Relaxed structures from a DFT study of these cases:
- (cyclopentadienyl)tris(dimethylamido)hafnium adsorbed on a full inhibitor layer of 1,2,4-triazole (bound by triazole + NH2* → C2H2N3* + NH3; 3.4 per nm²) on amorphous Si3N4 with 4.3 NH2 and 4.3 NH per nm²
- the reaction N-H* + HfCp(NMe2)3 → N-Hf(C5H5)(NMe2)2* + HNMe2 (HfCp(NMe2)3 = (cyclopentadienyl)tris(dimethylamido)hafnium) at a full inhibitor layer of 1,2,4-triazole (bound by triazole + NH2* → C2H2N3* + NH3; 3.4 per nm²) on amorphous Si3N4 with 4.3 NH2 and 4.3 NH per nm²
- the reaction [C2H2N3]* + HfCp(NMe2)3 → NMe2* + [C2H2N3]Hf(C5H5)(NMe2)2 (HfCp(NMe2)3 = (cyclopentadienyl)tris(dimethylamido)hafnium) at a full inhibitor layer of 1,2,4-triazole (bound by triazole + NH2* → C2H2N3* + NH3; 3.4 per nm²) on amorphous Si3N4 with 4.3 NH2 and 4.3 NH per nm²
- (cyclopentadienyl)tris(dimethylamido)hafnium adsorbed on a full inhibitor layer of 1,2,4-triazole (bound by triazole + NH2* → C2H2N3* + NH3; 3.4 per nm²), less one molecule per cell, on amorphous Si3N4 with 4.3 NH2 and 4.3 NH per nm²
- the reaction N-H* + HfCp(NMe2)3 → N-Hf(C5H5)(NMe2)2* + HNMe2 (HfCp(NMe2)3 = (cyclopentadienyl)tris(dimethylamido)hafnium) at a full inhibitor layer of 1,2,4-triazole (bound by triazole + NH2* → C2H2N3* + NH3; 3.4 per nm²), less one molecule per cell, on amorphous Si3N4 with 4.3 NH2 and 4.3 NH per nm²
- the reaction [C2H2N3]* + HfCp(NMe2)3 → NMe2* + [C2H2N3]Hf(C5H5)(NMe2)2 (HfCp(NMe2)3 = (cyclopentadienyl)tris(dimethylamido)hafnium) at a full inhibitor layer of 1,2,4-triazole (bound by triazole + NH2* → C2H2N3* + NH3; 3.4 per nm²), less one molecule per cell, on amorphous Si3N4 with 4.3 NH2 and 4.3 NH per nm²

They can include metastable forms and reference structures, such as a clean host or a free molecule. Learned potentials proposed many of the starting structures, and made any amorphous part.

A slab (C17H51HfN55Si31), relaxed in r2SCAN+rVV10 with the first 39 atoms held:
155
Lattice="10.7284 0 0 0.5929 10.8538 0 0 0 30" pbc="T T F"
H 2.188 4.547 6
H 5.754 2.33 6.18
H 10.494 4.261 6.169
H 3.997 7.335 6.398
H 6.981 8.052 6.417
H 3.483 2.948 6.589
H 6.258 10.457 6.727
H 5.228 4.859 6.786
Si 1.007 4.577 6.898
H 1.956 8.568 7.009
H 10.335 1.802 7.178
N 3.734 6.919 7.282
Si 5.192 1.868 7.478
N 3.711 2.662 7.536
N 8.811 6.255 7.483
H 2.967 10.382 7.474
N 5.474 0.144 7.553
H 8.732 0.884 7.606
H 11.187 8.916 7.608
N 0.959 6.191 7.706
Si 7.428 7.49 7.714
N 8.138 0.096 7.828
Si 4.791 5.75 7.882
Si 2.231 7.385 7.867
N 10.335 8.554 8.019
N 1.193 3.546 8.275
Si 10.277 6.88 8.401
N 3.258 10.443 8.433
Si 10.619 2.415 8.501
N 6.178 6.616 8.522
Si 6.697 0.455 8.707
N 6.376 2.136 8.839
Si 2.889 3.427 8.774
Si 9.291 9.658 8.783
Si 8.696 4.95 8.914
N 7.897 8.588 8.904
N 9.094 3.269 8.985
N 3.942 4.813 9.137
N 2.371 7.853 9.543
Si 2.258 0.796 9.613
N 0.535 1.131 9.554
Si 3.488 9.261 9.631
Si 7.506 3.022 9.838
N 9.8 5.958 9.788
N 7.273 4.735 9.89
N 3.054 2.27 10.011
N 4.983 8.632 10.022
Si 6.643 8.919 10.039
Si 6.426 6.194 10.212
N 7.1 10.533 10.343
N 9.641 10.516 10.319
Si 3.927 5.102 10.826
N 3.426 10.562 10.801
Si 10.526 0.257 10.89
Si 1.955 7.082 11.109
N 7.065 7.58 11.073
N 5.017 6.292 11.245
N 2.303 5.353 11.295
N 7.814 2.432 11.44
Si 10.024 5.757 11.45
Si 8.416 10.365 11.52
Si 3.655 2.457 11.631
N 4.616 3.803 11.604
Si 4.695 7.946 11.632
N 0.969 9.678 11.612
N 11.096 7.065 11.751
N 10.516 4.127 11.852
N 3.033 7.994 12.15
N 4.743 1.276 12.231
Si 4.389 10.711 12.242
N 10.5 1.35 12.261
Si 9.428 2.758 12.307
Si 1.436 4.254 12.346
Si 10.636 8.583 12.441
N 8.952 8.883 12.385
Si 6.459 1.792 12.544
H 5.16 3.964 12.458
N 8.686 6.004 12.498
Si 7.949 7.516 12.497
N 2.214 2.721 12.615
N 5.281 9.281 12.591
N 7.376 0.4 12.919
Si 2.142 9.363 12.851
Si 1.286 1.379 13.2
N 2.953 10.834 13.301
H 8.816 5.515 13.377
H 5.615 9.214 13.548
N 6.232 3.026 13.701
H 7.774 10.655 13.716
N 9.037 3.162 13.927
N 0.865 8.812 13.881
H 7.107 3.431 14.025
N 1.431 5.06 13.956
N 7.059 7.479 14.045
H 6.279 5.486 14.098
H 9.713 3.772 14.387
H 3.494 5.457 14.362
H 5.616 2.811 14.479
H 8.748 2.423 14.555
C 6.339 6.458 14.571
H 0.971 8.145 14.633
N 11.013 5.274 14.673
C 2.468 5.505 14.697
N 0.74 1.609 14.871
N 6.926 8.558 14.881
H 9.9 0.169 15.059
H 4.15 0.485 15.305
C 10.502 0.93 15.535
N 1.337 2.473 15.746
N 5.749 6.81 15.696
C 0.723 5.826 15.79
C 6.136 8.104 15.842
C 4.844 1.101 15.86
N 2.065 5.999 15.854
H 7.265 10.68 16.009
C 6.172 0.758 16.234
H 3.637 2.926 16.256
C 4.574 2.4 16.362
H 3.235 9.029 16.517
H 10.776 6.113 16.582
H 5.816 8.74 16.66
H 2.994 10.78 16.71
N 10.426 1.318 16.792
C 0.677 2.259 16.868
C 6.718 1.84 16.96
C 5.734 2.851 17.043
C 3.147 9.845 17.255
H 7.709 1.867 17.393
H 5.846 3.805 17.535
H 0.915 2.799 17.771
H 2.231 9.655 17.834
N 4.312 9.918 18.122
Hf 4.771 0.811 18.326
H 4.472 7.805 18.254
H 8.061 10.187 18.322
H 3.856 3.959 18.626
C 4.443 8.698 18.898
H 2.221 3.72 19.249
N 3.468 2.014 19.346
C 3.278 3.447 19.393
C 7.999 10.434 19.384
H 5.351 8.726 19.502
H 8.283 0.197 19.632
H 3.586 8.563 19.576
N 6.163 0.257 19.699
H 8.091 9.494 19.948
H 1.508 1.559 20.018
H 2.703 0.28 20.276
C 2.56 1.363 20.277
H 3.571 3.859 20.371
C 6.088 0.555 21.116
H 2.712 1.725 21.305
H 5.158 1.071 21.356
H 6.923 1.196 21.438
H 6.729 10.49 21.72

A slab (C17H51HfN55Si31), relaxed in r2SCAN+rVV10 with the first 39 atoms held:
155
Lattice="10.7284 0 0 0.5929 10.8538 0 0 0 30" pbc="T T F"
H 2.188 4.547 6
H 5.754 2.33 6.18
H 10.494 4.261 6.169
H 3.997 7.335 6.398
H 6.981 8.052 6.417
H 3.483 2.948 6.589
H 6.258 10.457 6.727
H 5.228 4.859 6.786
Si 1.007 4.577 6.898
H 1.956 8.568 7.009
H 10.335 1.802 7.178
N 3.734 6.919 7.282
Si 5.192 1.868 7.478
N 3.711 2.662 7.536
N 8.811 6.255 7.483
H 2.967 10.382 7.474
N 5.474 0.144 7.553
H 8.732 0.884 7.606
H 11.187 8.916 7.608
N 0.959 6.191 7.706
Si 7.428 7.49 7.714
N 8.138 0.096 7.828
Si 4.791 5.75 7.882
Si 2.231 7.385 7.867
N 10.335 8.554 8.019
N 1.193 3.546 8.275
Si 10.277 6.88 8.401
N 3.258 10.443 8.433
Si 10.619 2.415 8.501
N 6.178 6.616 8.522
Si 6.697 0.455 8.707
N 6.376 2.136 8.839
Si 2.889 3.427 8.774
Si 9.291 9.658 8.783
Si 8.696 4.95 8.914
N 7.897 8.588 8.904
N 9.094 3.269 8.985
N 3.942 4.813 9.137
N 2.371 7.853 9.543
Si 2.27 0.804 9.618
N 0.546 1.141 9.555
Si 3.49 9.265 9.629
N 9.808 5.959 9.775
Si 7.489 3.012 9.876
N 7.275 4.732 9.9
N 3.068 2.286 10.029
N 4.984 8.628 9.999
Si 6.642 8.918 10.031
Si 6.428 6.191 10.205
N 7.089 10.53 10.339
N 9.634 10.537 10.316
Si 3.931 5.102 10.824
N 3.451 10.569 10.796
Si 10.519 0.282 10.889
Si 1.965 7.098 11.1
N 7.058 7.575 11.062
N 5.016 6.294 11.237
N 2.325 5.373 11.327
Si 10.066 5.753 11.427
N 7.772 2.43 11.497
Si 8.402 10.379 11.506
Si 4.705 7.954 11.609
N 0.972 9.693 11.578
Si 3.663 2.454 11.661
N 4.636 3.812 11.652
N 11.108 7.087 11.723
N 10.56 4.116 11.777
N 3.043 8.022 12.129
Si 4.401 10.72 12.247
N 4.747 1.285 12.267
N 10.485 1.377 12.259
Si 9.406 2.798 12.277
Si 1.44 4.259 12.344
Si 10.637 8.601 12.418
N 8.947 8.87 12.364
N 8.757 6.007 12.486
Si 7.976 7.483 12.46
N 2.209 2.726 12.635
H 4.968 4.119 12.557
N 5.297 9.281 12.571
Si 6.452 1.775 12.784
Si 2.138 9.392 12.826
N 7.375 0.34 12.95
Si 1.27 1.375 13.197
H 8.639 5.253 13.172
N 2.96 10.844 13.284
H 5.63 9.173 13.524
H 7.758 10.497 13.658
N 8.969 3.353 13.797
H 6.321 5.315 13.755
N 0.853 8.86 13.85
N 1.377 5.106 13.94
H 2.922 6.571 13.897
N 7.002 7.33 13.957
H 8.071 3.114 14.226
H 5.575 3.254 14.246
N 6.336 2.584 14.276
C 6.256 6.253 14.29
H 9.699 3.728 14.399
C 2.131 6.097 14.454
H 9.483 0.526 14.634
H 3.982 4.501 14.645
H 0.926 8.282 14.676
H 3.796 2.732 14.773
N 0.683 1.402 14.872
N 0.472 4.739 14.902
N 6.745 8.315 14.863
H 5.733 10.421 15.071
C 10.301 0.753 15.302
C 3.729 3.669 15.325
H 7.175 0.531 15.363
N 5.52 6.487 15.359
H 2.679 3.772 15.6
H 8.111 5.018 15.614
H 4.646 1.106 15.747
N 1.759 6.413 15.681
C 5.854 7.757 15.672
C 5.235 0.205 15.944
N 1.549 1.506 15.932
C 0.74 5.548 15.908
N 6.655 0.52 16.235
H 9.506 2.818 16.244
N 4.56 3.665 16.5
H 5.432 8.287 16.511
N 10.381 0.468 16.584
C 8.07 4.489 16.553
H 7.867 9.404 16.735
Hf 6.3 2.685 16.834
H 10.904 5.506 16.829
H 5.396 10.565 16.809
C 0.878 0.954 16.919
C 8.802 3.325 16.878
H 4.029 5.587 17.217
C 7.873 10.409 17.162
H 8.903 10.709 17.345
C 4.014 4.538 17.529
H 3.488 1.851 17.707
H 2.969 4.269 17.738
C 7.279 4.837 17.669
H 6.584 5.661 17.717
H 1.282 0.9 17.919
H 7.31 10.419 18.092
C 8.455 2.942 18.189
N 5.433 1.812 18.525
H 4.572 4.431 18.461
C 4.007 1.535 18.609
H 8.855 2.085 18.71
C 7.514 3.881 18.682
H 3.814 0.459 18.761
H 3.556 2.052 19.471
H 7.044 3.864 19.652
C 6.024 1.395 19.781
H 7.108 1.477 19.779
H 5.778 0.345 20.011
H 5.637 1.989 20.625

A slab (C15H44HfN54Si31), relaxed in r2SCAN+rVV10 with the first 39 atoms held:
145
Lattice="10.7284 0 0 0.5929 10.8538 0 0 0 30" pbc="T T F"
H 2.188 4.547 6
H 5.754 2.33 6.18
H 10.494 4.261 6.169
H 3.997 7.335 6.398
H 6.981 8.052 6.417
H 3.483 2.948 6.589
H 6.258 10.457 6.727
H 5.228 4.859 6.786
Si 1.007 4.577 6.898
H 1.956 8.568 7.009
H 10.335 1.802 7.178
N 3.734 6.919 7.282
Si 5.192 1.868 7.478
N 3.711 2.662 7.536
N 8.811 6.255 7.483
H 2.967 10.382 7.474
N 5.474 0.144 7.553
H 8.732 0.884 7.606
H 11.187 8.916 7.608
N 0.959 6.191 7.706
Si 7.428 7.49 7.714
N 8.138 0.096 7.828
Si 4.791 5.75 7.882
Si 2.231 7.385 7.867
N 10.335 8.554 8.019
N 1.193 3.546 8.275
Si 10.277 6.88 8.401
N 3.258 10.443 8.433
Si 10.619 2.415 8.501
N 6.178 6.616 8.522
Si 6.697 0.455 8.707
N 6.376 2.136 8.839
Si 2.889 3.427 8.774
Si 9.291 9.658 8.783
Si 8.696 4.95 8.914
N 7.897 8.588 8.904
N 9.094 3.269 8.985
N 3.942 4.813 9.137
N 2.371 7.853 9.543
N 0.541 1.126 9.54
Si 2.267 0.802 9.617
Si 3.492 9.265 9.631
Si 7.498 3.018 9.849
N 9.801 5.962 9.78
N 7.273 4.734 9.891
N 3.054 2.285 10.033
N 4.986 8.63 10.01
Si 6.645 8.919 10.034
Si 6.427 6.194 10.204
N 7.089 10.534 10.343
N 9.628 10.516 10.321
Si 3.933 5.098 10.832
N 3.452 10.571 10.798
Si 10.523 0.252 10.87
Si 1.96 7.095 11.101
N 7.067 7.574 11.06
N 5.018 6.295 11.234
N 2.319 5.368 11.325
Si 10.048 5.755 11.434
N 7.801 2.441 11.457
Si 8.397 10.373 11.525
Si 4.704 7.953 11.62
N 0.974 9.671 11.575
Si 3.645 2.455 11.67
N 4.616 3.806 11.655
N 11.1 7.077 11.733
N 10.543 4.123 11.792
N 3.042 8.014 12.132
N 10.495 1.35 12.225
Si 9.44 2.765 12.242
N 4.744 1.292 12.288
Si 4.403 10.719 12.254
Si 1.435 4.261 12.351
Si 10.631 8.594 12.427
N 8.94 8.876 12.391
N 8.731 6.007 12.495
Si 7.953 7.496 12.48
N 2.188 2.72 12.649
H 5.037 4.003 12.562
N 5.295 9.283 12.585
Si 6.463 1.825 12.671
Si 2.14 9.381 12.829
N 7.363 0.387 12.934
Si 1.255 1.356 13.203
H 8.677 5.35 13.268
N 2.956 10.839 13.285
H 5.612 9.204 13.548
H 6.05 5.43 13.685
H 7.788 10.646 13.74
N 9.092 3.227 13.836
H 7.142 3.565 13.829
N 1.371 5.118 13.94
H 2.972 6.525 13.927
N 0.856 8.852 13.851
N 6.352 2.929 13.964
N 6.952 7.354 13.954
H 9.858 3.695 14.335
C 6.109 6.34 14.261
H 8.651 2.544 14.432
C 2.148 6.086 14.463
H 9.454 0.35 14.568
H 3.823 4.356 14.655
H 0.925 8.297 14.692
H 3.932 2.6 14.808
N 0.602 1.344 14.859
N 0.428 4.8 14.881
N 6.798 8.329 14.895
C 10.232 0.645 15.256
C 3.662 3.518 15.344
N 5.416 6.603 15.351
H 2.601 3.419 15.569
N 1.753 6.431 15.675
C 5.879 7.825 15.705
H 8.283 5.203 15.8
C 0.698 5.61 15.887
H 4.943 10.383 15.86
N 1.404 1.515 15.955
Hf 6.192 2.835 16.143
H 7.486 9.877 16.267
H 9.402 2.822 16.398
N 10.267 0.391 16.546
N 5.873 0.865 16.498
H 3.772 1.057 16.508
C 4.543 0.297 16.623
N 4.437 3.669 16.566
C 7.984 4.542 16.601
H 5.538 8.357 16.58
H 7.899 0.346 16.819
H 10.839 5.602 16.792
C 0.721 0.947 16.925
C 8.562 3.276 16.896
C 7.494 10.771 16.894
H 3.744 5.574 17.155
C 3.804 4.545 17.523
C 6.978 4.79 17.56
H 6.325 5.646 17.581
H 4.999 10.677 17.609
H 2.78 4.205 17.726
H 1.083 0.937 17.941
H 7.35 10.448 17.938
C 7.907 2.752 18.031
C 6.923 3.68 18.433
H 8.118 1.801 18.494
H 4.35 4.537 18.466
H 6.234 3.548 19.253

A slab (C6H28N52Si31), relaxed in r2SCAN+rVV10 with the first 39 atoms held:
117
Lattice="10.7284 0 0 0.5929 10.8538 0 0 0 25" pbc="T T F"
H 2.188 4.547 6
H 5.754 2.33 6.18
H 10.494 4.261 6.169
H 3.997 7.335 6.398
H 6.981 8.052 6.418
H 3.483 2.948 6.589
H 6.258 10.457 6.727
H 5.228 4.859 6.786
Si 1.007 4.577 6.898
H 1.956 8.568 7.009
H 10.335 1.802 7.179
N 3.734 6.919 7.282
Si 5.192 1.868 7.478
N 3.711 2.662 7.536
N 8.811 6.255 7.483
H 2.967 10.382 7.474
N 5.474 0.144 7.553
H 8.732 0.884 7.606
H 11.187 8.916 7.608
N 0.959 6.191 7.706
Si 7.428 7.49 7.714
N 8.138 0.096 7.828
Si 4.791 5.75 7.882
Si 2.231 7.385 7.867
N 10.335 8.554 8.019
N 1.193 3.546 8.275
Si 10.277 6.88 8.401
N 3.258 10.443 8.433
Si 10.619 2.415 8.501
N 6.178 6.616 8.522
Si 6.697 0.455 8.707
N 6.376 2.136 8.839
Si 2.889 3.427 8.774
Si 9.291 9.658 8.783
Si 8.696 4.95 8.914
N 7.897 8.588 8.904
N 9.094 3.269 8.985
N 3.942 4.813 9.137
N 2.371 7.853 9.543
Si 2.261 0.797 9.613
N 0.54 1.14 9.561
Si 3.487 9.261 9.631
Si 7.5 3.023 9.844
N 9.8 5.958 9.788
N 7.273 4.736 9.889
N 3.069 2.268 10.004
N 4.982 8.632 10.022
Si 6.642 8.919 10.037
Si 6.426 6.195 10.213
N 7.1 10.532 10.342
N 9.642 10.531 10.316
Si 3.93 5.1 10.825
N 3.43 10.563 10.799
Si 10.528 0.264 10.896
Si 1.955 7.082 11.109
N 7.062 7.579 11.071
N 5.017 6.292 11.248
N 2.306 5.351 11.295
N 7.793 2.445 11.46
Si 10.022 5.757 11.45
Si 8.419 10.365 11.515
Si 3.662 2.455 11.623
N 4.636 3.798 11.601
Si 4.692 7.946 11.632
N 0.97 9.677 11.601
N 11.096 7.064 11.748
N 10.508 4.125 11.853
N 3.031 7.995 12.149
N 4.742 1.27 12.23
Si 4.386 10.707 12.245
N 10.498 1.352 12.276
Si 9.42 2.759 12.318
Si 1.432 4.251 12.34
Si 10.637 8.586 12.435
N 8.956 8.883 12.367
H 5.124 3.992 12.475
N 8.684 6.008 12.498
Si 7.951 7.523 12.491
Si 6.453 1.776 12.563
N 2.219 2.723 12.588
N 5.283 9.276 12.595
Si 2.137 9.368 12.848
N 7.381 0.389 12.919
Si 1.298 1.389 13.202
N 2.952 10.834 13.296
H 8.824 5.53 13.383
H 5.566 9.193 13.567
H 7.8 10.636 13.716
N 6.179 2.912 13.816
N 9.012 3.146 13.938
N 1.413 5.07 13.94
N 0.857 8.825 13.874
N 7.083 7.506 14.048
H 6.312 5.511 14.119
H 7.01 3.323 14.227
H 3.45 5.611 14.299
H 9.685 3.764 14.395
H 8.798 2.368 14.549
H 5.458 2.703 14.492
C 2.428 5.609 14.647
C 6.391 6.478 14.598
H 0.96 8.179 14.645
N 10.993 5.239 14.665
N 0.848 1.693 14.88
N 6.997 8.577 14.901
H 9.95 0.358 15.259
C 10.652 1.078 15.656
N 1.621 2.493 15.683
C 0.68 5.866 15.751
N 2.009 6.127 15.786
N 5.864 6.815 15.757
C 6.263 8.104 15.896
H 10.725 6.147 16.539
H 6.01 8.714 16.75
N 10.756 1.457 16.912
C 1.08 2.32 16.872
H 1.456 2.837 17.741

A slab (C17H51HfN55Si31), relaxed in r2SCAN+rVV10 with the first 39 atoms held:
155
Lattice="10.7284 0 0 0.5929 10.8538 0 0 0 30" pbc="T T F"
H 2.188 4.547 6
H 5.754 2.33 6.18
H 10.494 4.261 6.169
H 3.997 7.335 6.398
H 6.981 8.052 6.418
H 3.483 2.948 6.589
H 6.258 10.457 6.727
H 5.228 4.859 6.786
Si 1.007 4.577 6.898
H 1.956 8.568 7.009
H 10.335 1.802 7.178
N 3.734 6.919 7.282
Si 5.192 1.868 7.478
N 3.711 2.662 7.536
N 8.811 6.255 7.483
H 2.967 10.382 7.474
N 5.474 0.144 7.553
H 8.732 0.884 7.606
H 11.187 8.916 7.608
N 0.959 6.191 7.706
Si 7.428 7.49 7.714
N 8.138 0.096 7.828
Si 4.791 5.75 7.882
Si 2.231 7.385 7.867
N 10.335 8.554 8.019
N 1.193 3.546 8.275
Si 10.277 6.88 8.401
N 3.258 10.443 8.433
Si 10.619 2.415 8.501
N 6.178 6.616 8.522
Si 6.697 0.455 8.707
N 6.376 2.136 8.839
Si 2.889 3.427 8.774
Si 9.291 9.658 8.783
Si 8.696 4.95 8.914
N 7.897 8.588 8.904
N 9.094 3.269 8.985
N 3.942 4.813 9.137
N 2.371 7.853 9.543
Si 2.257 0.795 9.615
N 0.537 1.142 9.566
Si 3.486 9.263 9.632
Si 7.499 3.024 9.844
N 9.802 5.957 9.788
N 7.273 4.736 9.889
N 3.074 2.262 9.995
N 4.98 8.63 10.02
Si 6.64 8.92 10.037
Si 6.425 6.194 10.211
N 7.101 10.531 10.343
N 9.644 10.525 10.32
Si 3.934 5.097 10.824
N 3.423 10.561 10.802
Si 10.524 0.272 10.91
Si 1.957 7.079 11.107
N 7.064 7.578 11.067
N 2.308 5.348 11.289
N 5.018 6.291 11.253
N 7.788 2.447 11.46
Si 10.027 5.753 11.451
Si 8.42 10.357 11.518
Si 3.667 2.448 11.612
N 4.645 3.792 11.592
Si 4.688 7.947 11.631
N 0.965 9.684 11.619
N 11.098 7.061 11.749
N 10.512 4.124 11.857
N 4.741 1.264 12.23
N 3.029 7.994 12.15
N 10.49 1.36 12.284
Si 9.419 2.76 12.32
Si 1.439 4.233 12.323
Si 4.373 10.706 12.253
Si 10.639 8.58 12.438
N 8.956 8.871 12.374
H 5.124 3.982 12.471
N 8.689 6.002 12.498
Si 7.949 7.51 12.485
Si 6.451 1.767 12.554
N 2.231 2.715 12.57
N 5.281 9.277 12.589
N 7.38 0.384 12.919
Si 2.137 9.371 12.859
Si 1.281 1.415 13.255
H 8.742 5.445 13.344
N 2.951 10.831 13.312
H 5.6 9.207 13.549
H 7.815 10.646 13.731
N 6.178 2.91 13.809
N 8.982 3.192 13.93
N 1.477 5.06 13.928
N 0.861 8.797 13.882
N 7.071 7.501 14.043
H 3.52 5.663 14.1
H 7.018 3.334 14.191
H 6.329 5.504 14.236
H 9.737 3.7 14.394
H 8.729 2.405 14.515
H 5.517 2.642 14.525
C 2.535 5.629 14.542
H 0.985 8.1 14.605
N 0.39 5.208 14.744
C 6.419 6.492 14.667
N 0.866 1.861 14.848
N 7.006 8.607 14.849
H 9.882 0.637 14.892
H 2.693 2.853 15.168
C 10.597 1.096 15.576
C 1.92 2.332 15.733
N 2.204 6.139 15.713
C 0.88 5.855 15.789
N 5.938 6.877 15.834
C 6.325 8.176 15.896
H 9.253 8.897 15.891
H 0.329 0.289 16.159
H 3.023 9.856 16.166
H 2.388 1.502 16.283
H 10.054 1.745 16.275
H 1.508 3.033 16.469
H 10.996 6.145 16.632
H 1.895 8.617 16.736
H 6.116 8.83 16.729
C 9.352 9.516 16.769
H 3.614 8.329 16.878
C 2.845 9.108 16.952
N 8.543 10.552 17.053
H 3.782 0.194 17.734
N 10.309 9.345 17.672
C 8.467 0.171 18.194
N 2.829 9.726 18.279
H 2.268 5.445 18.481
C 4.1 10.357 18.543
H 4.909 9.613 18.614
N 10.122 10.335 18.605
H 8.08 1.022 18.734
H 10.545 5.538 18.815
H 3.236 6.872 18.834
C 2.35 6.316 19.147
N 1.17 7.145 19.069
Hf 1.16 9.186 19.283
H 9.817 7.05 19.365
H 3.491 0.068 19.473
C 10.711 6.421 19.454
H 2.525 5.933 20.169
H 10.758 6.05 20.494
H 1.902 0.813 20.821
C 2.006 10.748 21.104
H 10.013 0.506 21.242
H 3.683 9.272 21.193
C 2.631 9.485 21.303
C 0.628 10.591 21.338
C 11.115 9.231 21.648
C 1.633 8.556 21.654
H 1.785 7.506 21.855
H 10.152 8.787 21.859

A slab (C6H32N50Si31), relaxed in r2SCAN+rVV10 with the first 39 atoms held:
119
Lattice="10.7284 0 0 0.5929 10.8538 0 0 0 30" pbc="T T F"
H 2.188 4.547 6
H 5.754 2.33 6.18
H 10.494 4.261 6.169
H 3.997 7.335 6.398
H 6.981 8.052 6.417
H 3.483 2.948 6.589
H 6.258 10.457 6.727
H 5.228 4.859 6.786
Si 1.007 4.577 6.898
H 1.956 8.568 7.009
H 10.335 1.802 7.178
N 3.734 6.919 7.282
Si 5.192 1.868 7.478
N 3.711 2.662 7.536
N 8.811 6.255 7.483
H 2.967 10.382 7.474
N 5.474 0.144 7.553
H 8.732 0.884 7.606
H 11.187 8.916 7.608
N 0.959 6.191 7.706
Si 7.428 7.49 7.714
N 8.138 0.096 7.828
Si 4.791 5.75 7.882
Si 2.231 7.385 7.867
N 10.335 8.554 8.019
N 1.193 3.546 8.275
Si 10.277 6.88 8.401
N 3.258 10.443 8.433
Si 10.619 2.415 8.501
N 6.178 6.616 8.522
Si 6.697 0.455 8.707
N 6.376 2.136 8.839
Si 2.889 3.427 8.774
Si 9.291 9.658 8.783
Si 8.696 4.95 8.914
N 7.897 8.588 8.904
N 9.094 3.269 8.985
N 3.942 4.813 9.137
N 2.371 7.853 9.543
Si 2.257 0.796 9.615
N 0.537 1.139 9.562
Si 3.486 9.263 9.632
Si 7.499 3.023 9.842
N 9.802 5.957 9.788
N 7.273 4.736 9.889
N 3.068 2.265 9.999
N 4.982 8.632 10.02
Si 6.642 8.919 10.038
Si 6.427 6.195 10.212
N 7.101 10.532 10.342
N 9.645 10.523 10.319
Si 3.932 5.099 10.825
N 3.423 10.561 10.801
Si 10.527 0.268 10.906
Si 1.956 7.083 11.109
N 7.066 7.579 11.07
N 2.31 5.352 11.299
N 5.019 6.291 11.25
N 7.788 2.443 11.456
Si 10.028 5.755 11.451
Si 8.421 10.36 11.516
Si 3.66 2.451 11.618
N 4.641 3.793 11.593
Si 4.691 7.948 11.629
N 0.968 9.681 11.612
N 11.098 7.064 11.75
N 10.514 4.126 11.859
N 3.032 7.997 12.149
N 4.739 1.266 12.229
N 10.492 1.358 12.277
Si 9.42 2.758 12.316
Si 1.44 4.241 12.336
Si 4.376 10.705 12.251
Si 10.64 8.584 12.442
N 8.956 8.878 12.379
H 5.12 3.986 12.471
N 8.692 6.007 12.5
Si 7.951 7.517 12.492
Si 6.449 1.77 12.552
N 2.229 2.72 12.585
N 5.286 9.276 12.59
N 7.38 0.388 12.918
Si 2.139 9.373 12.856
Si 1.277 1.409 13.256
N 2.956 10.831 13.309
H 8.754 5.459 13.351
H 5.57 9.195 13.561
H 7.8 10.635 13.714
N 6.175 2.904 13.811
N 8.976 3.173 13.926
N 1.451 5.073 13.942
N 0.864 8.809 13.878
N 7.057 7.477 14.04
H 6.312 5.472 14.064
H 3.438 5.841 14.147
H 7.005 3.329 14.212
H 9.725 3.687 14.394
H 8.737 2.374 14.5
H 5.467 2.68 14.495
C 2.452 5.724 14.572
C 6.369 6.432 14.559
H 0.974 8.152 14.639
N 0.346 5.133 14.744
H 9.874 0.571 14.868
N 0.843 1.82 14.855
N 6.936 8.533 14.906
H 2.619 2.889 15.201
C 10.595 1.005 15.563
C 1.89 2.292 15.749
N 2.062 6.207 15.739
N 5.811 6.743 15.712
C 0.767 5.813 15.795
C 6.187 8.036 15.877
H 0.343 0.17 16.094
H 2.419 1.46 16.237
H 10.061 1.614 16.304
H 1.457 2.925 16.531
H 10.842 6.033 16.627
H 5.904 8.629 16.733

A molecule (C11H19HfN5), relaxed in r2SCAN+rVV10:
36
C11H19HfN5
C -2.602 -0.398 -2.51
N -3.072 -1.654 -2.5
C -2.439 -2.196 -1.454
N -1.623 -1.341 -0.842
N -1.731 -0.16 -1.535
H -2.889 0.353 -3.229
H -2.562 -3.217 -1.127
Hf -0.253 0.088 0.147
C -0.505 2.214 1.394
C -1.805 1.856 0.971
C -2.19 0.685 1.669
C -1.126 0.312 2.514
C -0.076 1.25 2.337
H 0.071 3.056 1.04
H -2.397 2.374 0.231
H -3.121 0.152 1.546
H -1.104 -0.553 3.159
H 0.881 1.24 2.835
C 1.531 -1.729 2.175
N 1.022 -1.302 0.894
C 1.482 -2.202 -0.155
H 2.631 -1.744 2.179
H 1.205 -1.063 2.972
H 1.197 -2.747 2.425
H 1.119 -3.227 0.002
H 1.134 -1.875 -1.14
H 2.58 -2.236 -0.196
C 2.523 1.011 -0.974
N 1.08 1.019 -1.09
C 0.656 2.038 -2.029
H 2.91 1.985 -0.635
H 2.848 0.254 -0.261
H 2.998 0.801 -1.944
H -0.432 2.063 -2.118
H 1.066 1.852 -3.032
H 0.994 3.041 -1.723
